Relaxed structures: BaHf2O5

In BaHf2O5, one O atom in 30 (site 5 of 8) was replaced by H, P or S. All runs used one cell of 48 atoms, in which the atoms and the lattice relaxed.

BaHf2O5 (C2/m), relaxed in r2SCAN:
{"group": "C2/m", "cell": {"a": 18.241, "b": 4.098, "c": 9.807, "beta": 102.29}, "sites": [["Ba", "2a", 0, 0, 0], ["Ba", "4i", 0.1484, 0, 0.4996], ["Hf", "4i", 0.038, 0.5, 0.7082], ["Hf", "4i", 0.1579, 0.5, 0.1823], ["Hf", "4i", 0.2081, 0.5, 0.8708], ["O", "2d", 0, 0.5, 0.5], ["O", "4i", 0.0381, 0, 0.7228], ["O", "4i", 0.0511, 0.5, 0.1923], ["O", "4i", 0.1128, 0.5, 0.9395], ["O", "4i", 0.1499, 0.5, 0.6806], ["O", "4i", 0.1765, 0, 0.1613], ["O", "4i", 0.203, 0.5, 0.3787], ["O", "4i", 0.2371, 0, 0.8993]]}

BaHf2O5 (C2/m), relaxed in PBEsol:
{"group": "C2/m", "cell": {"a": 18.195, "b": 4.083, "c": 9.736, "beta": 102.23}, "sites": [["Ba", "2a", 0, 0, 0], ["Ba", "4i", 0.1502, 0, 0.501], ["Hf", "4i", 0.0384, 0.5, 0.7088], ["Hf", "4i", 0.1574, 0.5, 0.1814], ["Hf", "4i", 0.2084, 0.5, 0.8703], ["O", "2d", 0, 0.5, 0.5], ["O", "4i", 0.0388, 0, 0.7258], ["O", "4i", 0.0503, 0.5, 0.1898], ["O", "4i", 0.1131, 0.5, 0.94], ["O", "4i", 0.1501, 0.5, 0.6788], ["O", "4i", 0.1763, 0, 0.1614], ["O", "4i", 0.2027, 0.5, 0.38], ["O", "4i", 0.237, 0, 0.8989]]}

H substituting for O (site 5 of 8) in BaHf2O5 (C2/m), 1 in 30, spin-polarized, relaxed in r2SCAN:
48
Lattice="-0.0005 -8.2492 -0.0003 9.1249 -2.0618 -0.058 -2.1469 4.1248 9.4795" pbc="T T T"
Ba 0.146 -8.229 0.005
Ba 0.163 -4.144 0.004
O 6.91 -8.269 0.542
O 6.91 -4.106 0.524
O 4.54 -6.188 0.969
O 4.53 -2.061 0.961
Hf 4.98 -8.252 1.155
Hf 4.929 -4.123 1.19
O 2.795 -8.249 1.441
O 2.806 -4.124 1.537
O 0.539 -6.192 1.841
Hf 2.526 -6.206 1.781
O 0.534 -2.058 1.835
Hf 2.519 -2.043 1.779
Hf 7.771 -8.241 2.636
O 7.816 -6.184 2.554
O 7.88 -2.065 2.618
Hf 7.79 -4.134 2.663
O 5.684 -8.259 2.985
O 5.703 -4.114 2.982
O 2.907 -6.263 3.655
O 2.898 -1.985 3.651
Ba 1.301 0 4.63
O 8.013 -8.246 4.655
Ba 5.468 -6.168 4.687
O 8.008 -4.128 4.669
Ba 5.494 -2.08 4.704
Ba 1.712 -4.121 4.765
O 4.188 -4.121 5.82
H 4.089 -0.004 5.959
O 1.251 -2.033 6.408
O 1.254 2.035 6.4
Hf -0.82 -2.069 6.727
Hf -0.813 2.071 6.701
O -0.902 -4.125 6.82
O -0.914 0.001 6.769
O 6.432 -0.002 7.558
Hf 4.51 -4.126 7.721
O 6.481 -4.12 7.661
O 4.133 -2.039 7.895
Hf 4.529 0.002 7.919
O 4.128 2.039 7.879
Hf 1.958 -2.058 8.238
Hf 1.948 2.059 8.237
O 2.408 -4.125 8.381
O 2.398 0.002 8.425
O 0.029 2.046 8.84
O 0.043 -2.045 8.855

H substituting for O (site 5 of 8) in BaHf2O5 (C2/m), 1 in 30, spin-polarized, relaxed in PBEsol:
48
Lattice="-0.0003 -8.223 -0.0001 9.0921 -2.0554 -0.0517 -2.1331 4.1116 9.4164" pbc="T T T"
Ba 0.171 -8.204 0.003
Ba 0.195 -4.129 0.001
O 6.874 -8.248 0.537
O 6.875 -4.089 0.536
O 4.523 -6.168 0.968
O 4.511 -2.055 0.958
Hf 4.948 -8.226 1.146
Hf 4.9 -4.109 1.182
O 2.771 -8.223 1.422
O 2.781 -4.111 1.531
O 0.529 -6.173 1.815
Hf 2.512 -6.186 1.772
O 0.524 -2.051 1.808
Hf 2.506 -2.036 1.771
O 7.771 -6.165 2.536
Hf 7.735 -8.215 2.614
Hf 7.753 -4.122 2.639
O 7.851 -2.059 2.607
O 5.647 -8.237 2.973
O 5.664 -4.098 2.975
O 2.896 -6.25 3.649
O 2.884 -1.97 3.646
Ba 5.466 -6.149 4.637
O 7.935 -4.111 4.649
Ba 1.304 0 4.608
O 7.938 -0.001 4.635
Ba 5.506 -2.073 4.662
Ba 1.795 -4.107 4.765
O 4.218 -4.108 5.771
H 4.119 -0.004 5.9
O 1.248 -2.025 6.348
O 1.252 2.027 6.339
Hf -0.816 -2.064 6.683
O -0.908 0.001 6.734
Hf -0.808 2.066 6.658
O -0.91 -4.112 6.796
O 6.433 -0.01 7.561
Hf 4.512 -4.113 7.684
O 6.478 -4.101 7.66
O 4.124 -2.033 7.844
O 4.122 2.033 7.825
Hf 4.526 0.001 7.875
Hf 1.959 -2.051 8.18
Hf 1.95 2.051 8.178
O 2.399 -4.113 8.304
O 2.39 0.002 8.355
O 0.051 -2.036 8.806
O 0.037 2.037 8.788

P substituting for O (site 5 of 8) in BaHf2O5 (C2/m), 1 in 30, spin-polarized, relaxed in r2SCAN:
48
Lattice="0.0012 -8.1975 0.0028 9.1688 -2.0508 -0.0008 -2.0985 4.0958 9.7017" pbc="T T T"
O 6.984 -8.216 0.637
O 6.933 -4.082 0.707
O 4.58 -6.153 0.987
O 4.57 -2.045 0.982
Hf 5.064 -8.204 1.227
Hf 4.98 -4.092 1.306
O 2.875 -8.196 1.506
O 2.855 -4.098 1.58
Hf 2.521 -6.168 1.793
O 0.502 -2.009 1.781
Hf 2.491 -2.029 1.759
O 0.535 -6.192 1.858
O 7.894 -6.148 2.714
Hf 7.845 -4.117 2.74
Hf 7.833 -8.185 2.756
O 7.922 -2.055 2.802
O 5.758 -8.208 3.04
O 5.739 -4.092 3.104
O 2.888 -6.15 3.648
O 2.783 -2.032 3.627
Ba 1.152 0.008 4.589
Ba 5.676 -6.105 4.807
O 8.044 -4.103 4.82
Ba 5.76 -2.1 4.836
O 8.017 -0.004 4.829
Ba 1.928 -4.093 4.899
P 3.806 -0.025 5.936
O 4.309 -4.096 6.088
O 1.259 -2.086 6.607
O 1.245 2.081 6.594
Hf -0.795 -2.069 6.826
Hf -0.809 2.064 6.841
O -0.893 -0.003 6.87
O -0.984 -4.101 6.964
O 6.594 -4.064 7.922
Hf 4.621 -4.098 7.991
O 6.615 -0.041 8.014
Hf 4.67 -0.011 8.247
O 4.215 -2.052 8.279
O 4.236 2.041 8.257
Hf 2.012 -2.017 8.407
Hf 2.016 2.005 8.388
O 2.488 -4.106 8.695
O 2.456 -0.004 8.877
O 0.124 -2.029 9.072
O 0.139 2.019 9.059
Ba -1.941 -4.06 9.653
Ba -1.892 -0.042 9.668

P substituting for O (site 5 of 8) in BaHf2O5 (C2/m), 1 in 30, spin-polarized, relaxed in PBEsol:
48
Lattice="0.0018 -8.164 0.0017 9.1673 -2.043 0.028 -2.0676 4.0805 9.6054" pbc="T T T"
O 6.961 -8.196 0.657
O 6.911 -4.052 0.734
O 4.567 -6.126 1.002
O 4.548 -2.038 0.992
Hf 5.039 -8.172 1.254
Hf 4.967 -4.073 1.341
O 2.854 -8.164 1.456
O 2.845 -4.079 1.612
O 0.464 -2.013 1.676
Hf 2.451 -2.017 1.721
O 0.505 -6.157 1.763
Hf 2.49 -6.145 1.758
Hf 7.828 -8.154 2.731
O 7.873 -6.124 2.725
Hf 7.843 -4.099 2.727
O 7.951 -2.047 2.821
O 5.758 -8.189 3.055
O 5.739 -4.063 3.135
O 2.793 -6.183 3.625
O 2.641 -1.964 3.6
Ba 1.175 0.015 4.565
Ba 5.825 -6.094 4.833
O 8.029 -4.092 4.813
O 7.992 0 4.818
Ba 2.113 -4.073 4.873
Ba 5.922 -2.082 4.887
P 3.842 -0.034 5.868
O 4.416 -4.079 6.036
O 1.296 -2.093 6.525
O 1.281 2.092 6.511
Hf -0.747 -2.066 6.776
O -0.877 -0.002 6.798
Hf -0.765 2.064 6.783
O -1.004 -4.082 6.912
O 6.638 -4.037 7.905
Hf 4.667 -4.08 7.953
O 6.641 -0.05 7.961
O 4.25 -2.044 8.222
Hf 4.696 -0.011 8.183
O 4.269 2.033 8.191
Hf 2.059 -2.003 8.322
Hf 2.061 1.996 8.302
O 2.523 -4.088 8.61
O 2.483 -0.002 8.812
O 0.159 -2.006 8.967
O 0.167 1.999 8.95
Ba -1.923 -4.046 9.541
Ba -1.847 -0.035 9.546

S substituting for O (site 5 of 8) in BaHf2O5 (C2/m), 1 in 30, relaxed in r2SCAN:
48
Lattice="0.0021 -8.2057 0.0029 9.1455 -2.0538 -0.0135 -2.107 4.0999 9.6902" pbc="T T T"
O 6.963 -8.23 0.638
O 6.925 -4.084 0.654
O 4.573 -6.157 0.982
O 4.557 -2.048 0.97
Hf 5.051 -8.212 1.234
Hf 4.981 -4.096 1.271
O 2.863 -8.204 1.514
O 2.856 -4.101 1.547
Hf 2.481 -2.037 1.749
O 0.528 -6.179 1.848
Hf 2.509 -6.167 1.776
O 0.496 -2.029 1.766
O 7.867 -6.154 2.693
Hf 7.832 -4.119 2.738
Hf 7.819 -8.197 2.762
O 7.927 -2.059 2.78
O 5.737 -8.227 3.048
O 5.727 -4.085 3.067
O 2.886 -6.142 3.634
O 2.775 -2.047 3.617
Ba 1.247 0.006 4.632
Ba 5.592 -6.095 4.785
O 8.028 -4.114 4.804
Ba 5.705 -2.119 4.834
O 8.017 -0.001 4.817
Ba 1.87 -4.098 4.894
S 3.893 -0.036 5.918
O 4.253 -4.098 6.079
O 1.259 -2.061 6.599
O 1.255 2.053 6.586
Hf -0.801 -2.069 6.826
Hf -0.808 2.062 6.839
O -0.907 -0.004 6.875
O -0.946 -4.106 6.963
O 6.556 -4.084 7.89
O 6.557 -0.03 7.94
Hf 4.584 -4.104 7.979
Hf 4.619 -0.01 8.183
O 4.19 -2.066 8.299
O 4.197 2.053 8.267
Hf 1.992 -2.036 8.406
Hf 1.994 2.027 8.391
O 2.453 -4.109 8.689
O 2.444 -0.004 8.8
O 0.108 2.029 9.042
O 0.105 -2.037 9.066
Ba -1.984 -4.07 9.653
Ba -1.954 -0.037 9.66

S substituting for O (site 5 of 8) in BaHf2O5 (C2/m), 1 in 30, relaxed in PBEsol:
48
Lattice="0.0074 -8.1748 0.0066 9.1349 -2.0519 0.0074 -2.0858 4.0815 9.6029" pbc="T T T"
O 6.95 -8.226 0.655
O 6.9 -4.052 0.673
O 4.57 -6.133 0.998
O 4.531 -2.04 0.972
Hf 5.035 -8.187 1.253
Hf 4.966 -4.073 1.296
O 2.851 -8.174 1.482
O 2.845 -4.081 1.564
O 0.453 -2.03 1.651
Hf 2.435 -2.026 1.708
O 0.521 -6.151 1.808
Hf 2.499 -6.145 1.759
O 7.836 -6.139 2.678
Hf 7.824 -4.112 2.719
Hf 7.811 -8.173 2.751
O 7.953 -2.059 2.806
O 5.733 -8.228 3.061
O 5.724 -4.045 3.088
O 2.888 -6.144 3.622
O 2.602 -1.995 3.589
Ba 1.268 0.019 4.614
Ba 5.609 -6.093 4.752
O 8.009 -4.126 4.791
O 7.979 0.004 4.805
Ba 2.003 -4.072 4.876
Ba 5.887 -2.113 4.888
S 3.928 -0.1 5.851
O 4.324 -4.079 6.024
O 1.286 -2.061 6.533
O 1.28 2.049 6.509
Hf -0.765 -2.074 6.775
O -0.906 -0.008 6.8
Hf -0.778 2.061 6.793
O -0.939 -4.092 6.952
Hf 4.612 -4.094 7.936
O 6.582 -4.067 7.864
O 6.571 -0.048 7.9
Hf 4.632 -0.02 8.119
O 4.21 2.036 8.186
O 4.212 -2.069 8.261
Hf 2.023 -2.032 8.338
Hf 2.021 2.012 8.314
O 2.475 -4.1 8.614
O 2.459 -0.008 8.731
O 0.123 2.002 8.944
O 0.131 -2.018 8.99
Ba -1.97 -4.052 9.558
Ba -1.924 -0.045 9.558
